Relaxed structures: C2/m As2Te3(001) on P-3m1 CaMg2As2(0001)

4 cells of As2Te3(001) on 7 of CaMg2As2(0001), with [110] along [1-100]; the film is strained by −0.1% and −3.2% in the plane and +2.2% along its normal. The learned potential PET-MAD placed the film on the substrate, for up to three pairs of terminations. DFT then relaxed up to 6 Å on each side of the interface, with the rest of the substrate held and the rest of the film rigid, and the same atoms of each slab alone.

The interface (90 As, 21 Ca, 42 Mg and 72 Te atoms), relaxed in r2SCAN+rVV10:
225
Lattice="0 7.5092 0 -15.174 -3.7546 0 0 0 64" pbc="T T F"
Mg -13.009 -2.499 6.83
Mg -10.841 1.256 6.83
Mg -6.506 1.256 6.83
Mg -2.171 1.256 6.83
Mg -8.674 5.011 6.83
Mg -4.338 5.011 6.83
Mg -0.003 5.011 6.83
As -10.841 -1.248 7.449
As -6.505 -1.248 7.449
As -13.008 2.506 7.449
As -8.673 2.506 7.449
As -4.337 2.506 7.449
As -0.002 2.506 7.449
As -2.17 6.261 7.449
Ca -15.171 -3.75 9.283
Ca -13.003 0.004 9.283
Ca -8.667 0.004 9.283
Ca -4.332 0.004 9.283
Ca -10.835 3.759 9.283
Ca -6.5 3.759 9.283
Ca -2.164 3.759 9.283
As -13.006 -2.504 11.031
As -10.838 1.251 11.031
As -6.503 1.251 11.031
As -2.167 1.251 11.031
As -8.671 5.006 11.031
As -4.335 5.006 11.031
As 0 5.006 11.031
Mg -10.839 -1.252 11.849
Mg -6.503 -1.252 11.849
Mg -13.006 2.503 11.849
Mg -8.671 2.503 11.849
Mg -4.335 2.503 11.849
Mg 0 2.503 11.849
Mg -2.168 6.258 11.849
Mg -13.006 -2.503 13.751
Mg -10.839 1.251 13.751
Mg -6.503 1.251 13.751
Mg -2.168 1.251 13.751
Mg -8.671 5.006 13.751
Mg -4.335 5.006 13.751
Mg 0 5.006 13.751
As -10.839 -1.252 14.57
As -6.503 -1.252 14.57
As -13.006 2.503 14.57
As -8.671 2.503 14.57
As -4.335 2.503 14.57
As 0 2.503 14.57
As -2.168 6.258 14.57
Ca -13.006 0 16.35
Ca -8.671 0 16.35
Ca -4.335 0 16.35
Ca 0 0 16.35
Ca -10.839 3.755 16.35
Ca -6.503 3.755 16.35
Ca -2.168 3.755 16.35
As -13.006 -2.503 18.13
As -10.839 1.251 18.13
As -6.503 1.251 18.13
As -2.168 1.251 18.13
As -8.671 5.006 18.13
As -4.335 5.006 18.13
As 0 5.006 18.13
Mg -10.839 -1.252 18.948
Mg -6.503 -1.252 18.948
Mg -13.006 2.503 18.948
Mg -8.671 2.503 18.948
Mg -4.335 2.503 18.948
Mg 0 2.503 18.948
Mg -2.168 6.258 18.948
Mg -13.006 -2.503 20.851
Mg -10.839 1.251 20.851
Mg -6.503 1.251 20.851
Mg -2.168 1.251 20.851
Mg -8.671 5.006 20.851
Mg -4.335 5.006 20.851
Mg 0 5.006 20.851
As -15.172 -1.239 21.65
As -6.505 -1.261 21.671
As -10.842 -1.241 21.679
As -13.003 2.508 21.688
As -8.694 2.488 21.69
As -4.337 2.501 21.653
As -2.166 6.26 21.67
Ca -8.65 -0.048 23.422
Ca -4.329 0.025 23.437
Ca -0.04 0.078 23.43
Ca -6.495 3.685 23.433
Ca -2.16 3.74 23.449
Ca -10.875 3.8 23.418
Ca -13.046 0.036 23.454
As -13.053 -2.356 25.146
As -8.675 4.908 25.14
As -6.55 1.207 25.205
As -15.168 1.304 25.239
As -2.162 1.336 25.219
As -4.304 4.947 25.209
As -10.931 1.194 25.562
Mg -6.517 -1.32 25.811
Mg -2.188 6.366 25.893
Mg -10.797 -1.501 26.056
Mg -4.365 2.416 26.105
Mg -13.221 2.824 26.05
Mg -8.613 2.522 26.169
Mg -0.018 2.543 26.225
As -12.541 0.497 27.448
As -8.809 -0.285 28.004
As -1.657 4.741 28.082
As -5.335 6.056 28.256
Te -12.378 2.772 28.861
Te -1.02 7.228 28.872
Te -4.659 0.997 28.996
Te -8.471 2.126 29.048
Te -11.08 -1.128 29.091
Te -15.145 -0.599 29.249
Te -3.869 4.44 29.709
Te -7.573 5.596 29.71
As -14.454 2.225 30.815
As -3.012 -0.442 30.932
As -10.65 1.452 30.936
As -6.795 0.611 31.004
Te -13.88 -2.883 31.956
Te -2.458 1.964 32.103
Te -10.105 3.833 32.078
Te -6.258 3.002 32.201
Te -9.016 0.001 32.635
Te -5.277 -0.933 32.69
Te -12.78 0.878 32.672
Te -1.456 5.589 32.71
As -0.837 0.496 33.835
As -4.631 1.434 33.835
As -8.424 2.373 33.835
As -12.218 3.312 33.835
Te -11.543 -1.655 35.309
Te -0.162 3.038 35.309
Te -3.956 3.977 35.309
Te -7.749 4.915 35.309
Te -2.943 0.087 35.811
Te -6.737 1.026 35.811
Te -10.53 1.964 35.811
Te -14.324 2.903 35.811
As -13.714 -2.251 36.838
As -2.333 2.442 36.838
As -6.127 3.381 36.838
As -9.92 4.32 36.838
As -5.21 -0.765 38.154
As -9.003 0.174 38.154
As -12.797 1.112 38.154
As -1.416 5.806 38.154
Te -0.803 0.652 39.179
Te -4.596 1.591 39.179
Te -8.39 2.529 39.179
Te -12.183 3.468 39.179
Te -7.375 -1.357 39.687
Te -11.169 -0.418 39.687
Te -14.963 0.521 39.687
Te -3.582 5.214 39.687
As -2.911 0.247 41.157
As -6.704 1.186 41.157
As -10.498 2.125 41.157
As -14.291 3.063 41.157
Te -13.658 -2.005 42.261
Te -2.278 2.689 42.261
Te -6.071 3.627 42.261
Te -9.865 4.566 42.261
Te -5.051 -0.229 42.936
Te -8.845 0.71 42.936
Te -12.639 1.648 42.936
Te -1.258 6.342 42.936
As -0.628 1.274 44.041
As -4.421 2.212 44.041
As -8.215 3.151 44.041
As -12.008 4.09 44.041
Te -7.54 -1.816 45.514
Te -11.333 -0.877 45.514
Te -15.127 0.061 45.514
Te -3.746 4.755 45.514
Te -2.734 0.865 46.016
Te -6.527 1.804 46.016
Te -10.321 2.742 46.016
Te -14.114 3.681 46.016
As -13.504 -1.473 47.044
As -2.124 3.22 47.044
As -5.917 4.159 47.044
As -9.711 5.098 47.044
As -5 0.013 48.359
As -8.793 0.952 48.359
As -12.587 1.89 48.359
As -1.206 6.584 48.359
Te -0.593 1.43 49.384
Te -4.387 2.369 49.384
Te -8.18 3.307 49.384
Te -11.974 4.246 49.384
Te -7.166 -0.579 49.892
Te -10.959 0.36 49.892
Te -14.753 1.299 49.892
Te -3.372 5.992 49.892
As -2.701 1.025 51.362
As -6.495 1.964 51.362
As -10.288 2.903 51.362
As -14.082 3.841 51.362
Te -9.659 -2.179 52.484
Te -13.452 -1.24 52.484
Te -2.071 3.453 52.484
Te -5.865 4.391 52.484
Te -4.84 0.518 53.148
Te -8.633 1.457 53.148
Te -12.427 2.396 53.148
Te -1.046 7.089 53.148
As -11.808 -2.704 54.273
As -0.427 1.99 54.273
As -4.221 2.928 54.273
As -8.014 3.867 54.273
Te -7.326 -1.01 55.685
Te -11.119 -0.072 55.685
Te -14.913 0.867 55.685
Te -3.532 5.56 55.685
Te -13.886 -3.033 56.259
Te -2.505 1.66 56.259
Te -6.299 2.599 56.259
Te -10.092 3.537 56.259
As -9.49 -1.602 57.15
As -13.283 -0.664 57.15
As -1.903 4.029 57.15
As -5.696 4.968 57.15

The strained slab of C2/m As2Te3(001) alone (48 As and 72 Te atoms), relaxed in r2SCAN+rVV10:
120
Lattice="0 7.5092 0 -15.174 -3.7546 0 0 0 43.2" pbc="T T F"
As -9.225 -0.516 7.105
As -13.019 0.423 7.106
As -1.639 5.117 7.107
As -5.434 6.056 7.106
Te -1.036 -0.004 7.944
Te -4.828 0.934 7.942
Te -8.624 1.872 7.942
Te -12.415 2.811 7.943
Te -11.384 -1.067 8.606
Te -0.005 3.626 8.606
Te -3.799 4.566 8.607
Te -7.592 5.501 8.605
As -3.126 -0.324 9.933
As -6.919 0.612 9.929
As -10.712 1.552 9.932
As -14.505 2.491 9.931
Te -13.891 -2.638 11.09
Te -2.51 2.056 11.09
Te -6.304 2.992 11.089
Te -10.098 3.932 11.09
Te -5.282 -0.878 11.683
Te -9.074 0.061 11.683
Te -12.868 0.999 11.683
Te -1.487 5.693 11.684
As -0.867 0.594 12.836
As -4.661 1.532 12.836
As -8.454 2.471 12.836
As -12.248 3.41 12.836
Te -11.573 -1.558 14.309
Te -0.192 3.136 14.309
Te -3.986 4.074 14.309
Te -7.779 5.013 14.309
Te -2.974 0.185 14.811
Te -6.767 1.123 14.811
Te -10.56 2.062 14.811
Te -14.354 3.001 14.811
As -13.744 -2.153 15.839
As -2.363 2.54 15.839
As -6.157 3.479 15.839
As -9.95 4.417 15.839
As -5.24 -0.667 17.154
As -9.033 0.271 17.154
As -12.827 1.21 17.154
As -1.446 5.903 17.154
Te -0.833 0.75 18.179
Te -4.627 1.689 18.179
Te -8.42 2.627 18.179
Te -12.214 3.566 18.179
Te -7.406 -1.259 18.687
Te -11.199 -0.32 18.687
Te -14.993 0.618 18.687
Te -3.612 5.312 18.687
As -2.941 0.345 20.158
As -6.735 1.284 20.158
As -10.528 2.223 20.158
As -14.322 3.161 20.158
Te -13.688 -1.907 21.262
Te -2.308 2.786 21.262
Te -6.101 3.725 21.262
Te -9.895 4.664 21.262
Te -5.082 -0.131 21.937
Te -8.875 0.807 21.937
Te -12.669 1.746 21.937
Te -1.288 6.439 21.937
As -0.658 1.372 23.041
As -4.451 2.31 23.041
As -8.245 3.249 23.041
As -12.038 4.188 23.041
Te -7.57 -1.718 24.515
Te -11.363 -0.78 24.515
Te -15.157 0.159 24.515
Te -3.776 4.852 24.515
Te -2.764 0.963 25.017
Te -6.557 1.902 25.017
Te -10.351 2.84 25.017
Te -14.144 3.779 25.017
As -9.741 -2.314 26.044
As -13.534 -1.375 26.044
As -2.154 3.318 26.044
As -5.947 4.257 26.044
As -5.03 0.111 27.359
As -8.824 1.049 27.359
As -12.617 1.988 27.359
As -1.237 6.681 27.359
Te -0.624 1.528 28.385
Te -4.417 2.467 28.385
Te -8.21 3.405 28.385
Te -12.004 4.344 28.385
Te -7.196 -0.481 28.893
Te -10.989 0.458 28.893
Te -14.783 1.396 28.893
Te -3.402 6.09 28.893
As -2.732 1.123 30.363
As -6.525 2.062 30.363
As -10.319 3.001 30.363
As -14.112 3.939 30.363
Te -9.689 -2.081 31.484
Te -13.482 -1.143 31.484
Te -2.102 3.551 31.484
Te -5.895 4.489 31.484
Te -4.87 0.616 32.148
Te -8.663 1.555 32.148
Te -12.457 2.493 32.148
Te -1.076 7.187 32.148
As -11.838 -2.606 33.274
As -0.457 2.087 33.274
As -4.251 3.026 33.274
As -8.044 3.965 33.274
Te -7.356 -0.913 34.685
Te -11.15 0.026 34.685
Te -14.943 0.965 34.685
Te -3.563 5.658 34.685
Te -13.916 -2.935 35.259
Te -2.535 1.758 35.259
Te -6.329 2.697 35.259
Te -10.123 3.635 35.259
As -9.52 -1.505 36.151
As -13.313 -0.566 36.151
As -1.933 4.127 36.151
As -5.726 5.066 36.151
